Relaxed structures from a DFT study of SiClF3 adsorbed on Si/Ti-terminated Ti5Si3(0001)

They can include metastable forms and reference structures, such as a clean host or a free molecule. Learned potentials proposed many of the starting structures, and made any amorphous part.

A slab (ClF3Si37Ti54, net moment 2.9 μB), relaxed in rev-vdW-DF2 with the first 48 atoms held:
95
Lattice="12.894 0 0 -6.447 11.1665 0 0 0 25" pbc="T T F"
Si 6.447 0.807 6
Si 2.525 1.458 6
Si 10.369 1.458 6
Ti 0 1.858 6
Ti 4.838 2.793 6
Ti 8.056 2.793 6
Si 0 4.529 6
Si 3.922 5.18 6
Si 8.972 5.18 6
Ti 6.447 5.58 6
Ti -1.609 6.515 6
Ti 1.609 6.515 6
Si 6.447 8.251 6
Si -2.525 8.902 6
Si 2.525 8.902 6
Ti 0 9.303 6
Ti -4.838 10.237 6
Ti 4.838 10.237 6
Ti 4.298 0 7.276
Ti 8.596 0 7.276
Ti -2.149 3.722 7.276
Ti 2.149 3.722 7.276
Ti -4.298 7.444 7.276
Ti 4.298 7.444 7.276
Ti 1.609 0.929 8.552
Ti 11.285 0.929 8.552
Ti 6.447 1.864 8.552
Si 3.922 2.264 8.552
Si 8.972 2.264 8.552
Si 0 2.915 8.552
Ti 4.838 4.651 8.552
Ti 8.056 4.651 8.552
Ti 0 5.586 8.552
Si -2.525 5.987 8.552
Si 2.525 5.987 8.552
Si 6.447 6.637 8.552
Ti -1.609 8.373 8.552
Ti 1.609 8.373 8.552
Ti 6.447 9.308 8.552
Si -3.922 9.709 8.552
Si 3.922 9.709 8.552
Si 0 10.36 8.552
Ti 4.298 0 9.829
Ti 8.596 0 9.829
Ti -2.149 3.722 9.829
Ti 2.149 3.722 9.829
Ti -4.298 7.444 9.829
Ti 4.298 7.444 9.829
Ti 0.002 1.816 11.027
Ti 4.875 10.257 11.028
Si 6.446 0.779 11.08
Si 2.557 1.478 11.138
Ti 4.873 2.811 11.066
Ti 8.026 2.81 11.079
Si -0.001 4.471 11.129
Si 3.904 5.191 11.069
Si 8.995 5.194 11.08
Ti 6.449 5.54 11.066
Ti -1.578 6.525 11.082
Ti 1.583 6.53 11.094
Si 6.446 8.213 11.138
Si -2.554 8.919 11.112
Si 2.575 8.932 11.129
Ti 0.007 9.271 11.082
Ti -4.859 10.249 11.058
Si 10.343 1.473 11.154
Ti 4.328 0.011 12.536
Ti 8.558 0.034 12.533
Ti 10.696 3.738 12.533
Ti 2.196 3.756 12.523
Ti 4.292 7.387 12.523
Ti 8.602 7.413 12.536
Ti 6.444 1.837 13.474
Si -0.004 2.936 13.496
Ti 4.827 4.657 13.462
Ti 8.078 4.668 13.474
Ti 0.002 5.58 13.492
Ti -1.595 8.365 13.475
Ti 1.615 8.375 13.492
Si 3.903 9.702 13.496
Ti 1.574 0.899 13.58
Ti 11.305 0.918 13.649
Si 3.962 2.285 13.639
Si 6.449 6.593 13.639
Ti 6.455 9.354 13.58
Si -3.9 9.696 13.603
Si 8.932 2.287 13.679
Si -2.486 6.008 13.701
Si 2.486 6.009 13.723
Si 0 10.315 13.701
F 1.489 1.194 15.609
F 6.158 9.281 15.609
Si -6.041 10.932 15.656
Cl 11.463 0.826 16.202
F -5.403 10.564 17.085

A slab (ClF3Si37Ti54, net moment 2.8 μB), relaxed in rev-vdW-DF2 with the first 48 atoms held:
95
Lattice="12.894 0 0 -6.447 11.1665 0 0 0 25" pbc="T T F"
Si 6.447 0.807 6
Si 2.525 1.458 6
Si 10.369 1.458 6
Ti 0 1.858 6
Ti 4.838 2.793 6
Ti 8.056 2.793 6
Si 0 4.529 6
Si 3.922 5.18 6
Si 8.972 5.18 6
Ti 6.447 5.58 6
Ti -1.609 6.515 6
Ti 1.609 6.515 6
Si 6.447 8.251 6
Si -2.525 8.902 6
Si 2.525 8.902 6
Ti 0 9.303 6
Ti -4.838 10.237 6
Ti 4.838 10.237 6
Ti 4.298 0 7.276
Ti 8.596 0 7.276
Ti -2.149 3.722 7.276
Ti 2.149 3.722 7.276
Ti -4.298 7.444 7.276
Ti 4.298 7.444 7.276
Ti 1.609 0.929 8.552
Ti 11.285 0.929 8.552
Ti 6.447 1.864 8.552
Si 3.922 2.264 8.552
Si 8.972 2.264 8.552
Si 0 2.915 8.552
Ti 4.838 4.651 8.552
Ti 8.056 4.651 8.552
Ti 0 5.586 8.552
Si -2.525 5.987 8.552
Si 2.525 5.987 8.552
Si 6.447 6.637 8.552
Ti -1.609 8.373 8.552
Ti 1.609 8.373 8.552
Ti 6.447 9.308 8.552
Si -3.922 9.709 8.552
Si 3.922 9.709 8.552
Si 0 10.36 8.552
Ti 4.298 0 9.829
Ti 8.596 0 9.829
Ti -2.149 3.722 9.829
Ti 2.149 3.722 9.829
Ti -4.298 7.444 9.829
Ti 4.298 7.444 9.829
Ti 0 1.813 11.019
Ti 6.447 5.523 11.031
Si 6.447 0.767 11.087
Si 2.554 1.473 11.125
Si 10.338 1.474 11.126
Ti 4.872 2.803 11.07
Ti 8.021 2.804 11.069
Si 0 4.467 11.13
Si 3.903 5.188 11.069
Si 8.991 5.188 11.069
Ti -1.581 6.524 11.09
Ti 1.582 6.523 11.088
Si -2.564 8.922 11.116
Si 2.564 8.922 11.116
Ti 0 9.263 11.081
Ti -4.866 10.254 11.065
Ti 4.866 10.255 11.064
Si 6.447 8.213 11.193
Ti 4.312 0.01 12.539
Ti 8.582 0.008 12.539
Ti 2.2 3.742 12.524
Ti 10.695 3.744 12.525
Ti 4.281 7.393 12.526
Ti 8.613 7.393 12.526
Ti 6.447 1.825 13.476
Si 0 2.933 13.468
Ti 4.83 4.65 13.454
Ti 8.064 4.649 13.455
Ti 0.001 5.58 13.489
Ti -1.618 8.37 13.488
Ti 1.615 8.368 13.486
Ti 1.626 0.932 13.575
Ti 11.269 0.931 13.574
Si 6.447 6.548 13.589
Si -3.926 9.702 13.588
Si 3.926 9.701 13.588
Si 3.966 2.28 13.661
Si 8.93 2.279 13.658
Si -2.486 6.002 13.718
Si 2.487 6.002 13.717
Si 0 10.311 13.681
Ti 6.447 9.265 13.812
Si 0.001 0.117 15.652
F 1.336 1.172 15.723
F 11.558 1.169 15.726
Cl 6.443 8.344 15.922
F 6.451 10.895 17.202

A slab (ClF3Si37Ti54, net moment 2.4 μB), relaxed in rev-vdW-DF2 with the first 48 atoms held:
95
Lattice="12.894 0 0 -6.447 11.1665 0 0 0 25" pbc="T T F"
Si 6.447 0.807 6
Si 2.525 1.458 6
Si 10.369 1.458 6
Ti 0 1.858 6
Ti 4.838 2.793 6
Ti 8.056 2.793 6
Si 0 4.529 6
Si 3.922 5.18 6
Si 8.972 5.18 6
Ti 6.447 5.58 6
Ti -1.609 6.515 6
Ti 1.609 6.515 6
Si 6.447 8.251 6
Si -2.525 8.902 6
Si 2.525 8.902 6
Ti 0 9.303 6
Ti -4.838 10.237 6
Ti 4.838 10.237 6
Ti 4.298 0 7.276
Ti 8.596 0 7.276
Ti -2.149 3.722 7.276
Ti 2.149 3.722 7.276
Ti -4.298 7.444 7.276
Ti 4.298 7.444 7.276
Ti 1.609 0.929 8.552
Ti 11.285 0.929 8.552
Ti 6.447 1.864 8.552
Si 3.922 2.264 8.552
Si 8.972 2.264 8.552
Si 0 2.915 8.552
Ti 4.838 4.651 8.552
Ti 8.056 4.651 8.552
Ti 0 5.586 8.552
Si -2.525 5.987 8.552
Si 2.525 5.987 8.552
Si 6.447 6.637 8.552
Ti -1.609 8.373 8.552
Ti 1.609 8.373 8.552
Ti 6.447 9.308 8.552
Si -3.922 9.709 8.552
Si 3.922 9.709 8.552
Si 0 10.36 8.552
Ti 4.298 0 9.829
Ti 8.596 0 9.829
Ti -2.149 3.722 9.829
Ti 2.149 3.722 9.829
Ti -4.298 7.444 9.829
Ti 4.298 7.444 9.829
Ti -1.57 6.538 11.028
Ti 0 9.257 11.028
Si 6.444 0.746 11.131
Si 2.549 1.472 11.08
Si 10.352 1.468 11.067
Ti 0.003 1.819 11.069
Ti 4.868 2.802 11.081
Ti 8.03 2.808 11.095
Si -0.001 4.492 11.137
Si 3.893 5.197 11.114
Si 9.023 5.212 11.131
Ti 6.454 5.549 11.081
Ti 1.59 6.526 11.056
Si 6.447 8.223 11.08
Si -2.552 8.918 11.15
Si 2.557 8.921 11.137
Ti -4.867 10.255 11.083
Ti 4.873 10.255 11.069
Ti 4.245 0.013 12.536
Ti 8.646 0.036 12.521
Ti 2.154 3.688 12.536
Ti 10.739 3.661 12.521
Ti 4.33 7.457 12.536
Ti 8.558 7.484 12.536
Ti 1.632 0.949 13.476
Ti 11.274 0.935 13.462
Ti 6.449 1.858 13.494
Ti 4.854 4.641 13.475
Ti 8.062 4.652 13.494
Si -2.549 5.977 13.483
Ti 6.441 9.279 13.476
Si -0.004 10.386 13.483
Si 0.002 2.874 13.644
Ti 0.015 5.644 13.57
Si 2.554 5.969 13.598
Ti 1.567 8.331 13.569
Ti -1.596 8.366 13.639
Si 3.959 9.728 13.643
Si 3.962 2.286 13.7
Si 8.933 2.287 13.726
Si 6.448 6.592 13.7
Si -3.964 9.733 13.693
F -0.388 5.615 15.592
Si 0.324 7.257 15.643
F 1.391 8.695 15.592
F -1.132 8.098 15.843
Cl 1.024 6.853 17.551
